Relaxed structures from a DFT study of Nb in place of Ti at the head-to-tail 90° domain wall on (101) in tetragonal PbTiO3

They can include metastable forms and reference structures, such as a clean host or a free molecule. Learned potentials proposed many of the starting structures, and made any amorphous part.

The defect with the wall at one place (NbO156Pb52Ti51, charge +1), relaxed in r2SCAN+rVV10:
260
Lattice="5.7218 7.7498 0 -5.7218 7.7498 0 3.3436 -0.0001 37.0891" pbc="T T T"
O -4.188 5.813 0.412
O 1.534 5.813 0.412
O -4.188 9.688 0.412
O 1.534 9.688 0.412
O -1.318 1.938 0.471
O -1.318 5.813 0.471
O -1.318 9.688 0.471
O -1.318 13.563 0.471
O 0.132 3.876 1.837
O 0.132 7.751 1.837
O 5.854 7.751 1.837
O 0.132 11.626 1.837
Ti -0.055 1.938 2.095
Ti -0.055 5.813 2.095
Ti -0.054 9.688 2.095
Ti -0.054 13.563 2.095
Pb 2.711 3.876 2.223
Pb -3.011 7.751 2.223
Pb 2.711 7.751 2.223
Pb 2.711 11.626 2.223
O 1.483 1.938 3.273
O -1.378 5.813 3.287
O 1.483 5.813 3.273
O 4.344 5.813 3.287
O -1.377 9.688 3.287
O 1.483 9.688 3.273
O 4.344 9.688 3.287
O 1.483 13.563 3.272
O 2.801 3.876 4.69
O -2.921 7.751 4.69
O 2.801 7.751 4.69
O 2.801 11.626 4.69
Ti -3.173 5.813 4.954
Ti 2.549 5.814 4.954
Ti -3.173 9.688 4.954
Ti 2.549 9.688 4.954
Pb -0.428 3.876 5.061
Pb -0.428 7.751 5.061
Pb 5.293 7.751 5.06
Pb -0.428 11.626 5.06
O 1.242 1.939 6.136
O -1.612 5.813 6.13
O 1.241 5.813 6.137
O 4.109 5.813 6.13
O -1.612 9.688 6.13
O 1.242 9.688 6.136
O 4.11 9.689 6.13
O 1.241 13.563 6.135
O -0.305 3.876 7.555
O -0.305 7.751 7.555
O 5.417 7.751 7.555
O -0.305 11.626 7.555
Ti -0.568 1.938 7.807
Ti -0.567 5.814 7.807
Ti -0.568 9.689 7.807
Ti -0.567 13.563 7.806
Pb 2.173 3.877 7.919
Pb -3.548 7.752 7.917
Pb 2.173 7.75 7.919
Pb 2.173 11.625 7.917
O 1.005 1.939 8.982
O -1.869 5.814 8.998
O 1.005 5.814 8.984
O 3.854 5.814 8.998
O -1.869 9.689 8.997
O 1.005 9.688 8.983
O 3.853 9.688 8.997
O 1.007 13.563 8.98
O 2.304 3.876 10.412
O -3.417 7.752 10.411
O 2.304 7.751 10.412
O 2.305 11.626 10.411
Ti 2.045 1.94 10.66
Ti 2.046 5.814 10.664
Ti 2.045 9.688 10.66
Ti 2.048 13.564 10.658
Pb -0.94 3.878 10.761
Pb -0.94 7.748 10.761
Pb 4.781 7.749 10.763
Pb -0.941 11.628 10.763
O 0.734 1.94 11.847
O -2.106 5.814 11.842
O 0.735 5.814 11.85
O 3.615 5.814 11.843
O -2.107 9.687 11.841
O 0.734 9.688 11.847
O 3.615 9.69 11.841
O 0.735 13.564 11.842
O -0.794 3.879 13.259
O -0.794 7.749 13.259
O 4.929 7.753 13.262
O -0.793 11.624 13.262
Ti -1.01 5.813 13.513
Ti 4.713 5.813 13.514
Ti -1.013 9.681 13.503
Ti 4.709 9.696 13.504
Pb 1.726 3.88 13.599
Pb 1.726 7.745 13.599
Pb -4.001 7.752 13.581
Pb 1.721 11.624 13.581
O 0.533 1.939 14.669
O -2.345 5.814 14.717
O 0.533 5.814 14.674
O 3.388 5.815 14.726
O -2.334 9.698 14.72
O 0.532 9.69 14.669
O 3.388 9.68 14.72
O 0.541 13.564 14.652
O 1.903 3.88 16.076
O 1.902 7.748 16.076
O -3.838 7.751 16.066
O 1.884 11.626 16.066
Ti 1.913 1.928 16.324
Ti 1.931 5.812 16.339
Ti 1.913 9.697 16.324
Ti 1.939 13.562 16.296
Pb -0.92 3.891 16.427
Pb -0.92 7.731 16.426
Pb 4.76 7.818 16.358
Pb -0.962 11.553 16.358
O 0.443 1.945 17.505
O -2.403 5.814 17.49
O 0.456 5.813 17.513
O 3.341 5.814 17.522
O -2.403 9.683 17.5
O 0.442 9.683 17.504
O 3.318 9.693 17.5
O 0.447 13.564 17.493
O -0.927 3.879 18.899
O -0.927 7.747 18.899
O 4.788 7.765 18.885
O -0.934 11.611 18.885
Nb 4.977 5.813 19.122
Ti -0.713 5.812 19.178
Ti -0.723 9.667 19.162
Ti 5 9.707 19.162
Pb 2.172 3.82 19.305
Pb -3.435 7.762 19.288
Pb 2.172 7.805 19.305
Pb 2.286 11.611 19.288
O 0.604 1.954 20.336
O -2.258 5.813 20.343
O 3.45 5.813 20.345
O -2.265 9.689 20.336
O 0.603 9.672 20.335
O 3.457 9.687 20.337
O 0.606 5.813 20.353
O 0.614 13.563 20.356
O 2.145 3.875 21.756
O -3.569 7.752 21.763
O 2.144 7.75 21.756
O 2.153 11.623 21.763
Ti 2.39 1.935 22.049
Ti 2.391 9.69 22.049
Ti 2.393 13.562 22.047
Ti 2.368 5.813 22.059
Pb -0.369 3.874 22.187
Pb -0.369 7.752 22.187
Pb 5.361 7.768 22.206
Pb -0.361 11.606 22.206
O 0.835 1.938 23.211
O -2.015 5.812 23.217
O 0.831 5.813 23.216
O 3.696 5.813 23.212
O -2.012 9.691 23.212
O 0.836 9.688 23.211
O 3.71 9.684 23.213
O 0.835 13.562 23.209
O -0.462 3.875 24.638
O -0.462 7.75 24.638
O 5.261 7.751 24.634
O -0.461 11.624 24.634
Ti -0.222 5.813 24.927
Ti 5.507 5.812 24.918
Ti -0.218 9.683 24.926
Ti 5.504 9.692 24.926
Pb 2.755 3.877 25.053
Pb -2.97 7.749 25.052
Pb 2.755 7.748 25.053
Pb 2.752 11.626 25.052
O 1.1 1.938 26.088
O -1.776 5.813 26.082
O 1.098 5.813 26.088
O 3.948 5.813 26.079
O -1.773 9.688 26.081
O 1.1 9.687 26.089
O 3.948 9.687 26.081
O 1.1 13.562 26.084
O 2.648 3.875 27.506
O 2.648 7.75 27.506
O -3.075 7.75 27.505
O 2.647 11.625 27.505
Ti 2.893 1.938 27.787
Ti 2.894 5.813 27.787
Ti 2.892 9.688 27.787
Ti 2.892 13.563 27.789
Pb 0.145 3.876 27.918
Pb 0.145 7.749 27.919
Pb 5.866 7.75 27.917
Pb 0.144 11.625 27.917
O 1.334 1.938 28.949
O 1.335 5.813 28.95
O 1.334 9.687 28.949
O 1.333 13.562 28.948
O -1.515 5.813 28.956
O 4.208 5.813 28.955
O -1.515 9.687 28.956
O 4.207 9.688 28.956
O 0.032 3.875 30.374
O 0.032 7.75 30.374
O 5.754 7.75 30.373
O 0.032 11.625 30.373
Ti 0.278 5.813 30.652
Ti 5.999 5.813 30.651
Ti 0.278 9.688 30.652
Ti 6 9.688 30.651
Pb 3.255 3.875 30.775
Pb -2.467 7.75 30.775
Pb 3.255 7.75 30.775
Pb 3.255 11.625 30.775
O 1.593 1.938 31.822
O -1.283 5.813 31.815
O 1.593 5.813 31.822
O 4.439 5.813 31.815
O -1.283 9.688 31.815
O 1.593 9.688 31.822
O 4.438 9.688 31.815
O 1.593 13.563 31.821
O 3.133 3.875 33.239
O -2.588 7.75 33.239
O 3.133 7.75 33.239
O 3.133 11.625 33.239
Ti 3.37 1.938 33.512
Ti 3.37 5.813 33.512
Ti 3.37 9.688 33.512
Ti 3.371 13.563 33.512
Pb 0.633 3.875 33.627
Pb 0.633 7.75 33.627
Pb 6.355 7.75 33.627
Pb 0.633 11.625 33.627
O 1.812 1.938 34.674
O -1.033 5.813 34.69
O 1.812 5.813 34.674
O 4.689 5.813 34.69
O -1.033 9.688 34.69
O 1.812 9.688 34.674
O 4.689 9.688 34.69
O 1.812 13.563 34.674
O 0.489 3.875 36.085
O 0.489 7.75 36.085
O 6.211 7.75 36.084
O 0.489 11.625 36.085
Ti 0.666 5.813 36.368
Ti 6.388 5.813 36.368
Ti 0.666 9.688 36.368
Ti 6.388 9.688 36.368
Pb 3.644 3.876 36.454
Pb -2.078 7.75 36.454
Pb 3.644 7.75 36.454
Pb 3.644 11.625 36.454

The defect with the wall at one place (NbO156Pb52Ti51, charge +1), relaxed in r2SCAN+rVV10:
260
Lattice="5.7218 7.7498 0 -5.7218 7.7498 0 3.1135 -0.0001 37.0891" pbc="T T T"
O 1.318 1.938 0.409
O 1.318 5.813 0.409
O 1.318 9.688 0.409
O 1.318 13.563 0.409
O -1.534 5.813 0.468
O 4.188 5.813 0.468
O -1.534 9.688 0.468
O 4.188 9.688 0.468
O -0.083 3.876 1.834
O -0.083 7.75 1.834
O 5.639 7.75 1.834
O -0.083 11.625 1.834
Ti -0.271 1.938 2.089
Ti -0.271 5.813 2.089
Ti -0.271 9.688 2.089
Ti -0.271 13.563 2.089
Pb 2.493 3.876 2.216
Pb -3.229 7.75 2.216
Pb 2.493 7.75 2.216
Pb 2.493 11.625 2.216
O 1.267 1.938 3.269
O -1.593 5.813 3.284
O 1.267 5.813 3.269
O 4.129 5.813 3.283
O -1.593 9.688 3.283
O 1.267 9.688 3.269
O 4.129 9.688 3.283
O 1.268 13.563 3.269
O 2.587 3.876 4.686
O -3.135 7.75 4.686
O 2.587 7.75 4.686
O 2.587 11.625 4.686
Ti -3.387 5.813 4.947
Ti 2.334 5.813 4.947
Ti -3.387 9.688 4.947
Ti 2.334 9.688 4.947
Pb -0.643 3.876 5.052
Pb -0.643 7.75 5.053
Pb 5.079 7.751 5.052
Pb -0.643 11.625 5.052
O 1.029 1.938 6.132
O -1.825 5.813 6.125
O 1.029 5.813 6.133
O 3.897 5.813 6.124
O -1.825 9.688 6.124
O 1.029 9.688 6.132
O 3.897 9.688 6.124
O 1.029 13.563 6.132
O 5.206 7.751 7.55
O -0.516 11.625 7.55
O -0.516 3.876 7.55
O -0.516 7.75 7.55
Ti -0.779 5.813 7.799
Ti 4.943 5.813 7.798
Ti -0.78 9.688 7.799
Ti 4.942 9.688 7.798
Pb 1.962 3.876 7.911
Pb 1.962 7.75 7.911
Pb -3.76 7.751 7.911
Pb 1.962 11.625 7.911
O 0.794 1.939 8.978
O -2.078 5.813 8.992
O 0.793 5.813 8.979
O 3.644 5.813 8.991
O -2.079 9.688 8.991
O 0.794 9.688 8.978
O 3.643 9.688 8.991
O 0.795 13.563 8.976
O 2.096 3.876 10.406
O -3.628 7.751 10.406
O 2.096 7.751 10.406
O 2.094 11.625 10.406
Ti 1.83 1.939 10.652
Ti 1.832 5.813 10.655
Ti 1.83 9.687 10.653
Ti 1.831 13.563 10.652
Pb -1.152 3.879 10.753
Pb -1.152 7.747 10.753
Pb 4.57 7.75 10.752
Pb -1.152 11.627 10.752
O 0.524 1.942 11.843
O -2.318 5.814 11.836
O 0.527 5.813 11.846
O 3.406 5.814 11.832
O -2.317 9.686 11.832
O 0.524 9.685 11.843
O 3.405 9.69 11.832
O 0.524 13.563 11.838
O -1.011 3.88 13.259
O -1.01 7.747 13.259
O 4.715 7.753 13.26
O -1.008 11.623 13.26
Ti -1.254 5.813 13.505
Ti 4.477 5.814 13.498
Ti -1.248 9.683 13.492
Ti 4.474 9.693 13.492
Pb 1.48 3.88 13.601
Pb 1.48 7.747 13.601
Pb -4.239 7.753 13.592
Pb 1.483 11.623 13.592
O 0.312 1.944 14.677
O -2.571 5.813 14.702
O 0.311 5.813 14.689
O 3.167 5.814 14.703
O -2.557 9.696 14.699
O 0.312 9.684 14.677
O 3.165 9.68 14.699
O 0.321 13.563 14.662
O 1.654 3.878 16.085
O 1.653 7.749 16.085
O -4.086 7.751 16.074
O 1.635 11.626 16.075
Ti 1.472 1.929 16.347
Ti 1.471 9.698 16.347
Ti 1.501 13.563 16.324
Pb -1.482 3.881 16.417
Ti 1.481 5.814 16.354
Pb -1.483 7.745 16.417
Pb 4.201 7.801 16.351
Pb -1.521 11.576 16.35
O 0.098 1.949 17.541
O -2.745 5.813 17.486
O 0.111 5.813 17.547
O 3.001 5.813 17.508
O -2.749 9.681 17.494
O 0.098 9.678 17.541
O 2.973 9.696 17.494
O 0.108 13.564 17.529
O 4.38 3.861 18.902
O -1.342 7.747 18.913
O 4.38 7.766 18.902
O 4.38 11.629 18.913
Nb 4.545 5.813 19.128
Ti -1.141 5.813 19.179
Ti -1.151 9.668 19.164
Ti 4.571 9.708 19.165
Pb 1.739 3.816 19.316
Pb -3.863 7.761 19.304
Pb 1.739 7.81 19.316
Pb 1.859 11.614 19.304
O 3.029 1.94 20.342
O 0.173 9.668 20.349
O 3.029 9.686 20.343
O 3.036 13.563 20.349
O 0.175 5.814 20.365
O 3.026 5.813 20.352
O 5.907 5.813 20.369
O 5.895 9.709 20.35
O 1.713 3.876 21.762
O 1.712 7.75 21.762
O 7.443 7.753 21.769
O 1.721 11.622 21.769
Ti 1.959 1.936 22.055
Ti 1.936 5.813 22.065
Ti 1.959 9.69 22.055
Ti 1.96 13.563 22.053
Pb -0.798 3.874 22.186
Pb -0.798 7.752 22.186
Pb 4.933 7.769 22.205
Pb -0.789 11.606 22.205
O 3.277 1.942 23.218
O 0.399 5.813 23.222
O 3.263 5.813 23.219
O 6.125 5.813 23.215
O 0.404 9.688 23.218
O 3.278 9.683 23.219
O 6.126 9.689 23.217
O 3.272 13.563 23.224
O 4.824 3.874 24.64
O -0.899 7.75 24.643
O 4.825 7.751 24.639
O 4.822 11.625 24.643
Ti -0.658 5.813 24.929
Ti 5.07 5.813 24.921
Ti -0.654 9.683 24.929
Ti 5.068 9.693 24.928
Pb 2.319 3.877 25.055
Pb -3.406 7.749 25.054
Pb 2.319 7.748 25.055
Pb 2.316 11.626 25.054
O 3.51 1.939 26.085
O 0.659 5.813 26.093
O 3.51 5.813 26.083
O 6.384 5.813 26.089
O 0.662 9.687 26.094
O 3.51 9.687 26.085
O 6.384 9.689 26.093
O 3.507 13.563 26.085
O 2.208 3.876 27.509
O 2.208 7.75 27.51
O 7.929 7.75 27.508
O 2.207 11.625 27.508
Ti 2.452 1.938 27.788
Ti 2.453 5.813 27.787
Ti 2.452 9.688 27.788
Ti 2.451 13.563 27.789
Pb -0.295 3.876 27.917
Pb -0.295 7.75 27.917
Pb 5.425 7.751 27.916
Pb -0.296 11.625 27.916
O 3.766 1.938 28.958
O 0.894 5.813 28.951
O 3.767 5.813 28.957
O 6.614 5.813 28.95
O 0.893 9.688 28.951
O 3.766 9.688 28.958
O 6.615 9.688 28.951
O 3.766 13.563 28.958
O 5.311 3.875 30.375
O -0.411 7.75 30.375
O 5.311 7.75 30.374
O 5.311 11.625 30.375
Ti 5.557 5.813 30.65
Ti 5.557 9.688 30.65
Ti -0.164 5.813 30.65
Ti -0.165 9.688 30.65
Pb 2.812 3.875 30.772
Pb -2.909 7.75 30.772
Pb 2.812 7.751 30.771
Pb 2.813 11.625 30.772
O 3.995 1.938 31.814
O 1.15 5.813 31.822
O 3.995 5.813 31.814
O 6.871 5.813 31.821
O 1.149 9.688 31.822
O 3.995 9.687 31.814
O 6.871 9.688 31.822
O 3.995 13.563 31.815
O 2.688 3.875 33.238
O 2.688 7.75 33.238
O 8.41 7.75 33.238
O 2.688 11.625 33.238
Ti 2.926 1.938 33.509
Ti 2.925 5.813 33.509
Ti 2.925 9.688 33.509
Ti 2.926 13.563 33.509
Pb 0.189 3.875 33.622
Pb 0.189 7.75 33.622
Pb 5.911 7.75 33.622
Pb 0.189 11.625 33.622
O 4.243 1.938 34.688
O 1.367 5.813 34.672
O 4.243 5.813 34.688
O 7.089 5.813 34.672
O 1.367 9.688 34.672
O 4.243 9.688 34.688
O 7.089 9.688 34.672
O 4.243 13.562 34.688
O 5.764 3.875 36.082
O 0.043 7.75 36.082
O 5.765 7.75 36.082
O 5.765 11.625 36.082
Pb 3.198 3.875 36.448
Ti 0.22 5.813 36.363
Ti 5.941 5.813 36.363
Pb -2.524 7.75 36.448
Pb 3.198 7.75 36.447
Ti 0.22 9.688 36.363
Ti 5.941 9.688 36.363
Pb 3.198 11.625 36.447

The defect with the wall at one place (NbO156Pb52Ti51, charge +1), relaxed in r2SCAN+rVV10:
260
Lattice="5.7218 7.7498 0 -5.7218 7.7498 0 2.8701 -0.0001 37.0891" pbc="T T T"
O 1.324 1.938 0.407
O 1.324 5.813 0.407
O 1.324 9.688 0.407
O 1.324 13.563 0.407
O -1.528 5.813 0.465
O 4.194 5.813 0.465
O -1.528 9.688 0.465
O 4.194 9.688 0.465
O -0.077 3.876 1.831
O -0.077 7.751 1.831
O 5.645 7.75 1.831
O -0.077 11.626 1.831
Ti -0.264 1.938 2.088
Ti -0.264 5.813 2.088
Ti -0.264 9.688 2.088
Ti -0.264 13.563 2.088
Pb 2.501 3.876 2.216
Pb -3.221 7.751 2.216
Pb 2.501 7.751 2.216
Pb 2.501 11.626 2.216
O 1.274 1.938 3.267
O -1.586 5.813 3.281
O 1.274 5.813 3.267
O 4.135 5.813 3.281
O -1.586 9.688 3.281
O 1.274 9.688 3.267
O 4.135 9.688 3.281
O 1.274 13.563 3.267
O 2.594 3.876 4.684
O -3.128 7.751 4.684
O 2.594 7.751 4.684
O 2.594 11.626 4.684
Ti -3.38 5.813 4.947
Ti 2.342 5.813 4.947
Ti -3.38 9.688 4.947
Ti 2.342 9.688 4.947
Pb -0.635 3.876 5.053
Pb -0.635 7.751 5.053
Pb 5.087 7.751 5.053
Pb -0.635 11.626 5.053
O 1.037 1.938 6.131
O -1.818 5.813 6.123
O 1.036 5.813 6.131
O 3.904 5.813 6.123
O -1.817 9.688 6.123
O 1.036 9.688 6.131
O 3.904 9.688 6.123
O 1.036 13.563 6.131
O -0.508 3.876 7.548
O -0.508 7.751 7.548
O 5.214 7.751 7.548
O -0.508 11.626 7.548
Ti -0.771 1.938 7.798
Ti -0.771 5.813 7.798
Ti -0.771 9.688 7.798
Ti -0.771 13.563 7.798
Pb 1.971 3.876 7.913
Pb -3.751 7.751 7.912
Pb 1.971 7.751 7.913
Pb 1.97 11.625 7.912
O 0.8 1.939 8.979
O -2.071 5.813 8.989
O 0.8 5.813 8.979
O 3.651 5.814 8.989
O -2.072 9.688 8.989
O 0.8 9.688 8.979
O 3.65 9.689 8.989
O 0.801 13.563 8.978
O 2.105 3.876 10.406
O -3.618 7.751 10.405
O 2.105 7.751 10.406
O 2.104 11.626 10.406
Ti 1.838 1.939 10.653
Ti 1.84 5.814 10.655
Ti 1.838 9.688 10.653
Ti 1.838 13.563 10.653
Pb -1.143 3.878 10.753
Pb -1.143 7.749 10.753
Pb 4.579 7.75 10.756
Pb -1.143 11.627 10.756
O 0.538 1.942 11.846
O -2.308 5.814 11.831
O 0.54 5.814 11.847
O 3.417 5.814 11.829
O -2.307 9.687 11.829
O 0.538 9.686 11.847
O 3.415 9.689 11.829
O 0.538 13.564 11.844
O -1.003 3.879 13.258
O -1.003 7.749 13.259
O 4.721 7.753 13.261
O -1.001 11.624 13.261
Ti -1.264 5.814 13.5
Ti 4.467 5.814 13.5
Ti -1.256 9.685 13.493
Ti 4.466 9.693 13.493
Pb 1.472 3.876 13.607
Pb -4.248 7.75 13.611
Pb 1.472 7.752 13.607
Pb 1.474 11.627 13.611
O 0.308 1.943 14.688
O -2.572 5.814 14.692
O 0.307 5.813 14.694
O 3.16 5.814 14.694
O -2.561 9.696 14.692
O 0.308 9.686 14.688
O 3.161 9.682 14.692
O 0.313 13.563 14.682
O 1.63 3.879 16.103
O 1.628 7.749 16.103
O -4.11 7.751 16.1
O 1.613 11.626 16.1
Ti 1.39 1.935 16.366
Pb -1.593 3.882 16.429
Ti 1.387 5.813 16.357
Pb -1.593 7.744 16.428
Pb 4.114 7.799 16.37
Ti 1.389 9.692 16.367
Pb -1.608 11.577 16.37
Ti 1.401 13.563 16.361
O -2.782 5.814 17.508
O 2.963 5.815 17.513
O -2.78 9.683 17.511
O 2.942 9.694 17.511
O 0.06 1.955 17.563
O 0.065 5.813 17.559
O 0.059 9.675 17.563
O 0.061 13.563 17.562
O 4.304 3.862 18.91
O -1.432 7.748 18.921
O 4.308 7.766 18.91
O 4.288 11.628 18.922
Nb 4.319 5.813 19.149
Ti -1.391 5.812 19.186
Ti -1.396 9.673 19.177
Ti 4.327 9.702 19.177
Pb 1.396 3.829 19.314
Pb -4.164 7.775 19.316
Pb 1.395 7.793 19.315
Pb 1.558 11.597 19.316
O 0.01 5.813 20.348
O 0.009 9.67 20.342
O 5.731 9.708 20.342
O 2.858 1.937 20.356
O 2.866 5.815 20.379
O 5.754 5.813 20.365
O 2.859 9.688 20.356
O 2.864 13.564 20.362
O 1.489 3.878 21.757
O 1.487 7.748 21.757
O 7.221 7.755 21.759
O 1.5 11.62 21.759
Ti 1.71 1.943 22.049
Ti 1.71 9.682 22.049
Ti 1.708 13.562 22.046
Ti 1.688 5.812 22.064
Pb -1.058 3.874 22.183
Pb -1.058 7.75 22.183
Pb 4.681 7.769 22.198
Pb -1.041 11.604 22.198
O 3.034 1.944 23.215
O 0.157 5.812 23.216
O 3.018 5.813 23.221
O 5.887 5.812 23.209
O 0.166 9.689 23.212
O 3.034 9.681 23.215
O 5.888 9.688 23.212
O 3.028 13.562 23.218
O 4.581 3.874 24.631
O -1.144 7.75 24.633
O 4.581 7.751 24.631
O 4.577 11.625 24.634
Ti -0.907 5.812 24.924
Ti 4.821 5.812 24.916
Ti -0.902 9.683 24.923
Ti 4.82 9.691 24.923
Pb 2.071 3.877 25.049
Pb -3.655 7.749 25.048
Pb 2.071 7.748 25.049
Pb 2.067 11.626 25.048
O 3.266 1.939 26.079
O 0.413 5.812 26.086
O 3.266 5.813 26.079
O 6.137 5.813 26.081
O 0.416 9.686 26.087
O 3.266 9.686 26.079
O 6.138 9.689 26.087
O 3.262 13.563 26.079
O 1.964 3.875 27.504
O 1.963 7.75 27.504
O 7.684 7.75 27.502
O 1.963 11.625 27.502
Ti 2.207 1.937 27.784
Ti 2.209 5.813 27.784
Ti 2.207 9.687 27.784
Ti 2.206 13.562 27.785
Pb -0.54 3.876 27.913
Pb -0.54 7.749 27.913
Pb 5.18 7.75 27.912
Pb -0.541 11.625 27.912
O 0.649 5.812 28.946
O 6.37 5.813 28.944
O 0.649 9.688 28.945
O 6.371 9.688 28.945
O 3.522 1.937 28.952
O 3.523 5.813 28.953
O 3.522 9.688 28.952
O 3.522 13.562 28.952
O 5.069 3.875 30.369
O -0.653 7.75 30.37
O 5.068 7.75 30.369
O 5.069 11.625 30.37
Ti -0.407 5.812 30.647
Ti 5.314 5.813 30.646
Ti -0.407 9.688 30.646
Ti 5.315 9.687 30.646
Pb 2.57 3.875 30.769
Pb -3.152 7.75 30.769
Pb 2.57 7.75 30.769
Pb 2.57 11.625 30.769
O 3.754 1.938 31.81
O 0.908 5.812 31.817
O 3.754 5.813 31.81
O 6.63 5.813 31.816
O 0.908 9.688 31.817
O 3.753 9.687 31.81
O 6.63 9.687 31.817
O 3.754 13.562 31.81
O 2.449 3.875 33.234
O 2.449 7.75 33.234
O 8.171 7.75 33.234
O 2.449 11.625 33.234
Ti 2.686 1.938 33.507
Ti 2.686 5.813 33.507
Ti 2.686 9.688 33.507
Ti 2.686 13.562 33.507
Pb -0.051 3.875 33.62
Pb -0.051 7.75 33.62
Pb 5.67 7.75 33.62
Pb -0.052 11.625 33.62
O 4.004 1.938 34.684
O 1.128 5.813 34.669
O 4.004 5.813 34.684
O 6.85 5.813 34.669
O 1.128 9.688 34.669
O 4.004 9.688 34.684
O 6.85 9.688 34.669
O 4.004 13.562 34.684
O 5.527 3.875 36.079
O -0.195 7.75 36.079
O 5.527 7.75 36.079
O 5.527 11.625 36.079
Pb 2.96 3.876 36.447
Ti -0.018 5.813 36.362
Ti 5.704 5.813 36.362
Pb -2.762 7.75 36.447
Pb 2.96 7.75 36.447
Ti -0.018 9.688 36.362
Ti 5.704 9.688 36.362
Pb 2.96 11.625 36.447
